Relaxed surfaces of Co6Ni5Te2 (P4mm)

Miller indices refer to the conventional cell with roughly a = 3.6 Å, c = 13.2 Å. A slab's termination, or an adsorbate's site, needn't be the most stable one. Unless it was free, the lattice is the bulk crystal's, which may come from another functional.

A (001) slab (6 Co, 5 Ni and 2 Te atoms, net moment 14 μB), relaxed in r2SCAN with the first 6 atoms held:
13
Lattice="3.6245 0 0 0 3.6245 0 0 0 24.6535" pbc="T T F"
Co 0 0 10.55
Co 1.812 1.812 10.551
Co 1.812 0 12.22
Co 0 1.812 12.22
Co 0 0 13.875
Co 1.812 1.812 13.888
Te 1.812 1.812 7.118
Ni 1.812 0 8.866
Ni 0 1.812 8.866
Ni 1.812 0 15.55
Ni 0 1.812 15.55
Ni 1.812 1.812 17.247
Te 0 0 17.658

A (111) slab (30 Co, 25 Ni and 10 Te atoms, net moment 67.4 μB), relaxed in r2SCAN with the first 26 atoms held:
65
Lattice="5.1259 0 0 2.5629 13.2182 0 0 0 26.5485" pbc="T T F"
Te 2.563 3.627 10.982
Ni 5.126 3.697 10.996
Co 3.844 11.465 11.225
Co 6.407 11.465 11.225
Te 5.126 6.223 11.495
Ni 1.281 1.537 11.876
Ni 3.844 1.537 11.876
Co 2.563 9.578 12.159
Co 5.126 9.578 12.159
Co 2.563 12.839 12.803
Co 5.126 12.853 12.806
Ni 3.844 7.665 13.087
Ni 6.407 7.665 13.087
Te 5.126 3.13 13.497
Ni 2.563 3.201 13.511
Co 3.844 10.968 13.739
Co 6.407 10.968 13.739
Te 2.563 5.726 14.01
Ni 1.281 1.04 14.39
Ni 3.844 1.04 14.39
Co 2.563 9.081 14.673
Co 5.126 9.081 14.673
Co 5.126 12.342 15.317
Co 2.563 12.356 15.32
Ni 3.844 7.168 15.601
Ni 6.407 7.168 15.601
Co 2.563 10.629 7.381
Co 5.126 10.608 7.391
Te 5.126 3.286 7.609
Co 5.126 0.562 7.946
Co 2.563 0.583 8.031
Ni 3.846 8.742 8.099
Ni 6.406 8.742 8.099
Ni 2.563 4.045 8.438
Te 2.563 6.659 8.621
Co 3.84 11.985 8.798
Co 6.411 11.985 8.798
Ni 1.265 2.065 9.431
Ni 3.861 2.065 9.431
Co 2.563 10.045 9.702
Co 5.126 10.005 9.68
Co 5.126 0.167 10.334
Co 2.563 0.149 10.356
Ni 3.811 8.101 10.538
Ni 6.441 8.101 10.538
Te 2.563 2.659 16.111
Co 3.846 10.474 16.204
Co 6.406 10.474 16.204
Te 5.126 5.289 16.741
Ni 1.272 0.585 16.828
Ni 3.854 0.585 16.828
Ni 5.126 2.726 16.918
Co 2.563 8.597 17.135
Co 5.126 8.593 17.147
Co 5.126 11.885 17.746
Co 2.563 11.91 17.786
Ni 1.327 6.814 18.138
Ni 3.799 6.814 18.138
Co 3.839 10.04 18.528
Co 6.412 10.04 18.528
Ni 2.563 2.446 18.65
Ni 1.315 0.147 19.14
Ni 3.81 0.147 19.14
Te 5.126 2.262 19.432
Te 2.563 5.07 19.41

A (113) slab (30 Co, 25 Ni and 10 Te atoms, net moment 68.6 μB), relaxed in r2SCAN with the first 25 atoms held:
65
Lattice="5.1259 0 0 2.5629 15.0755 0 0 0 25.0459" pbc="T T F"
Ni 5.126 0.628 10.45
Ni 3.844 13.373 10.558
Ni 6.407 13.373 10.558
Co 2.563 11.257 10.793
Co 5.126 11.269 10.8
Co 3.844 9.181 11.052
Co 6.407 9.181 11.052
Co 2.563 7.091 11.302
Co 5.126 7.091 11.302
Ni 1.281 4.978 11.539
Ni 3.844 4.978 11.539
Te 5.126 2.842 11.762
Te 2.563 14.334 12.617
Ni 5.126 14.396 12.654
Ni 3.844 12.066 12.762
Ni 6.407 12.066 12.762
Co 2.563 9.962 13.005
Co 5.126 9.95 12.998
Co 3.844 7.874 13.256
Co 6.407 7.874 13.256
Co 2.563 5.784 13.507
Co 5.126 5.784 13.507
Ni 1.281 3.671 13.744
Ni 3.844 3.671 13.744
Te 2.563 1.535 13.967
Te 5.126 6.634 7.065
Ni 3.765 8.78 7.233
Ni 6.486 8.78 7.233
Te 5.126 1.493 7.639
Ni 2.563 1.856 8.294
Ni 3.836 14.553 8.413
Ni 6.415 14.553 8.413
Co 2.563 12.522 8.733
Co 5.126 12.49 8.703
Co 3.834 10.457 8.875
Co 6.418 10.457 8.875
Co 2.563 8.334 9.208
Co 5.126 8.38 9.2
Ni 1.251 6.291 9.34
Ni 3.875 6.291 9.34
Te 2.563 4.184 9.388
Te 2.563 0.553 10.379
Ni 3.81 10.828 14.934
Ni 6.442 10.828 14.934
Te 5.126 13.056 14.956
Co 2.563 8.695 15.182
Co 5.126 8.724 15.175
Co 1.282 6.607 15.431
Co 3.844 6.607 15.431
Co 2.563 4.496 15.68
Co 5.126 4.465 15.68
Ni 2.563 12.946 15.833
Ni 1.273 2.327 15.945
Ni 3.853 2.327 15.945
Te 5.126 0.354 16.837
Ni 5.126 11.565 16.969
Ni 3.838 9.503 17.075
Ni 6.414 9.503 17.075
Co 2.563 7.463 17.281
Co 5.126 7.481 17.266
Co 1.273 5.404 17.522
Co 3.853 5.404 17.522
Co 2.563 3.39 17.692
Co 5.126 3.373 17.706
Te 2.563 11.524 17.903

A (113) slab (30 Co, 25 Ni and 10 Te atoms, net moment 67.8 μB), relaxed in r2SCAN with the first 22 atoms held:
65
Lattice="5.1259 0 0 2.5629 15.0755 0 0 0 24.4276" pbc="T T F"
Ni 3.844 7.592 10.461
Ni 6.407 7.592 10.461
Te 5.126 5.456 10.684
Te 5.126 1.873 11.539
Ni 2.563 1.935 11.576
Ni 3.844 14.68 11.684
Ni 6.407 14.68 11.684
Co 2.563 12.576 11.926
Co 5.126 12.565 11.919
Co 3.844 10.488 12.178
Co 6.407 10.488 12.178
Co 2.563 8.398 12.429
Co 5.126 8.398 12.429
Ni 1.281 6.285 12.665
Ni 3.844 6.285 12.665
Te 2.563 4.149 12.889
Te 2.563 0.566 13.744
Ni 5.126 0.628 13.78
Ni 3.844 13.373 13.889
Ni 6.407 13.373 13.889
Co 2.563 11.257 14.124
Co 5.126 11.269 14.131
Te 5.126 4.085 6.538
Ni 2.563 4.469 7.176
Ni 1.268 2.054 7.36
Ni 3.858 2.054 7.36
Co 2.563 0.014 7.651
Co 5.126 0.037 7.697
Co 3.853 13.031 7.883
Co 6.398 13.031 7.883
Co 2.563 10.962 8.146
Co 5.126 10.982 8.146
Te 2.563 6.853 8.191
Ni 3.855 8.964 8.326
Ni 6.396 8.964 8.326
Ni 5.126 3.43 9.16
Te 2.563 3.188 9.276
Ni 1.285 0.919 9.535
Ni 3.841 0.919 9.535
Co 2.563 13.846 9.728
Co 5.126 13.877 9.739
Co 3.844 11.792 9.999
Co 6.407 11.792 9.999
Co 5.126 9.693 10.221
Co 2.563 9.707 10.256
Co 3.841 9.181 14.367
Co 6.411 9.181 14.367
Co 2.563 7.097 14.628
Co 5.126 7.095 14.621
Ni 1.265 4.952 14.828
Ni 3.861 4.952 14.828
Te 5.126 2.793 15.157
Ni 3.879 12.08 16.02
Ni 6.373 12.08 16.02
Ni 5.126 14.491 16.069
Co 2.563 10.047 16.215
Co 5.126 10.011 16.217
Te 2.563 14.219 16.172
Co 3.852 7.944 16.467
Co 6.399 7.944 16.467
Co 2.563 5.836 16.672
Co 5.126 5.866 16.687
Ni 1.328 3.766 16.988
Ni 3.798 3.766 16.988
Te 2.563 1.66 17.55

A (112) slab (30 Co, 25 Ni and 10 Te atoms, net moment 68.3 μB), relaxed in r2SCAN with the first 24 atoms held:
65
Lattice="5.1259 0 0 0 13.9437 0 0 0 25.5988" pbc="T T F"
Ni 1.281 1.693 10.747
Ni 3.844 1.693 10.747
Ni 1.281 8.444 10.659
Ni 3.844 8.444 10.659
Te 0 6.37 11.217
Co 0 13.584 11.313
Co 2.563 13.597 11.318
Co 1.281 11.575 11.897
Co 3.844 11.575 11.897
Co 0 9.551 12.475
Co 2.563 9.551 12.475
Te 0 2.967 12.628
Ni 2.563 3.034 12.655
Ni 1.281 7.502 13.043
Ni 3.844 7.502 13.043
Ni 1.281 0.75 13.13
Ni 3.844 0.75 13.13
Te 2.563 5.428 13.601
Co 2.563 12.642 13.697
Co 0 12.655 13.702
Co 1.281 10.633 14.28
Co 3.844 10.633 14.28
Co 0 8.609 14.858
Co 2.563 8.609 14.858
Te 0 4.427 7.362
Co 1.276 13.405 7.355
Co 3.849 13.405 7.355
Co 2.563 11.432 7.839
Co 0 11.451 7.839
Ni 2.563 4.869 7.916
Ni 1.27 9.472 8.323
Ni 3.856 9.472 8.323
Ni 1.271 2.491 8.383
Ni 3.855 2.491 8.383
Te 2.563 7.366 8.543
Co 2.563 0.549 8.981
Co 0 0.56 9.004
Co 1.281 12.479 9.584
Co 3.845 12.479 9.584
Ni 0 4.069 10.053
Co 0 10.466 10.088
Co 2.563 10.481 10.117
Te 2.563 3.87 10.166
Te 2.563 2.042 15.084
Ni 0 2.038 15.373
Ni 1.277 6.531 15.407
Ni 3.849 6.531 15.407
Ni 1.275 13.815 15.492
Ni 3.851 13.815 15.492
Co 0 11.772 16.035
Co 2.563 11.781 16.039
Te 0 4.46 16.101
Co 1.279 9.707 16.626
Co 3.847 9.707 16.626
Co 0 7.71 17.086
Co 2.563 7.715 17.092
Ni 2.563 1.318 17.562
Ni 1.331 5.718 17.739
Ni 3.795 5.718 17.739
Te 0 1.088 17.827
Ni 1.319 12.899 17.782
Ni 3.807 12.899 17.782
Co 0 10.934 18.203
Co 2.563 10.899 18.208
Te 2.563 3.758 18.679

A (100) slab (18 Co, 15 Ni and 6 Te atoms, net moment 40.7 μB), relaxed in r2SCAN with the first 13 atoms held:
39
Lattice="3.6245 0 0 0 12.9674 0 0 0 23.3213" pbc="T T F"
Co 0 1.64 10.755
Ni 1.812 3.34 10.755
Te 0 5.217 10.755
Ni 1.812 9.586 10.755
Co 0 11.283 10.755
Co 1.812 12.953 10.755
Co 1.812 1.653 12.567
Ni 0 3.34 12.567
Ni 1.812 5.289 12.567
Te 1.812 7.863 12.567
Ni 0 9.586 12.567
Co 1.812 11.283 12.567
Co 0 12.953 12.567
Te 0 4.835 6.775
Ni 1.812 3.19 7.241
Ni 1.812 9.857 7.183
Co 1.812 0.004 7.29
Co 0 1.621 7.277
Co 0 11.375 7.298
Ni 1.812 5.268 8.692
Te 1.812 7.852 8.653
Ni 0 9.568 8.945
Co 0 0.003 9.02
Co 1.812 1.656 9.037
Ni 0 3.356 8.976
Co 1.812 11.286 9.011
Co 0 1.67 14.337
Ni 1.812 3.395 14.339
Co 0 11.241 14.344
Co 1.812 12.945 14.337
Ni 1.812 9.529 14.409
Te 0 5.291 14.483
Co 1.812 1.676 16.03
Ni 0 3.327 16.043
Co 1.812 11.263 16.043
Co 0 12.947 16.024
Ni 1.812 5.389 16.137
Ni 0 9.567 16.096
Te 1.812 7.947 16.615

A (101) slab (18 Co, 15 Ni and 6 Te atoms, net moment 41.2 μB), relaxed in r2SCAN with the first 17 atoms held:
39
Lattice="3.6245 0 0 0 13.4644 0 0 0 25.3207" pbc="T T F"
Ni 1.812 8.257 10.621
Ni 0 1.753 10.685
Co 0 9.891 11.078
Ni 1.812 3.63 11.209
Co 1.812 11.499 11.527
Te 1.812 6.109 11.902
Co 0 13.092 11.972
Ni 1.812 1.265 12.43
Ni 0 7.769 12.366
Co 1.812 9.403 12.823
Te 0 3.073 12.935
Co 0 11.011 13.272
Co 1.812 12.618 13.721
Ni 1.812 7.281 14.111
Ni 0 0.777 14.175
Co 0 8.915 14.568
Ni 1.812 2.654 14.7
Ni 1.812 9.552 7.246
Co 0 10.96 7.762
Te 1.812 7.249 8.159
Co 1.812 12.469 8.191
Co 0 0.566 8.602
Ni 0 8.806 8.873
Ni 1.812 2.128 9.039
Te 0 3.822 9.106
Co 1.812 10.393 9.405
Co 0 11.999 9.861
Co 1.812 0.119 10.308
Co 1.812 10.526 14.967
Co 0 12.136 15.374
Te 1.812 5.163 15.71
Ni 1.812 0.332 15.818
Ni 0 6.837 15.764
Co 1.812 8.471 16.195
Co 0 10.087 16.638
Te 0 2.036 16.791
Co 1.812 11.649 17.047
Ni 0 13.018 17.527
Ni 1.812 0.867 18.159

A (110) slab (24 Co, 20 Ni and 8 Te atoms, net moment 54.9 μB), relaxed in r2SCAN with the first 26 atoms held:
52
Lattice="5.1259 0 0 0 12.9674 0 0 0 23.2303" pbc="T T F"
Ni 1.281 3.34 9.693
Ni 3.844 3.34 9.693
Ni 1.281 9.586 9.693
Ni 3.844 9.586 9.693
Co 1.281 12.953 9.693
Co 3.844 12.953 9.693
Co 0 1.64 10.974
Co 2.563 1.653 10.974
Te 0 5.217 10.974
Ni 2.563 5.289 10.974
Te 2.563 7.863 10.974
Co 0 11.283 10.974
Co 2.563 11.283 10.974
Ni 1.281 3.34 12.256
Ni 3.844 3.34 12.256
Ni 1.281 9.586 12.256
Ni 3.844 9.586 12.256
Co 1.281 12.953 12.256
Co 3.844 12.953 12.256
Co 2.563 1.64 13.537
Co 0 1.653 13.537
Te 2.563 5.217 13.537
Ni 0 5.289 13.537
Te 0 7.863 13.537
Co 0 11.283 13.537
Co 2.563 11.283 13.537
Ni 1.314 9.862 7.204
Ni 3.812 9.862 7.204
Ni 1.232 3.156 7.257
Ni 3.894 3.156 7.257
Co 1.283 12.938 7.285
Co 3.842 12.938 7.285
Te 2.563 5.13 8.041
Te 0 7.915 8.057
Ni 0 5.211 8.301
Co 2.563 1.598 8.434
Co 0 1.588 8.466
Co 0 11.332 8.473
Co 2.563 11.342 8.472
Ni 1.279 3.39 14.815
Ni 3.847 3.39 14.815
Ni 1.299 9.53 14.834
Ni 3.826 9.53 14.834
Co 1.281 12.955 14.825
Co 3.845 12.955 14.825
Co 0 1.652 15.879
Co 2.563 1.655 15.875
Co 0 11.292 15.871
Co 2.563 11.292 15.873
Ni 2.563 5.577 15.997
Te 0 4.892 16.427
Te 2.563 8.091 16.449
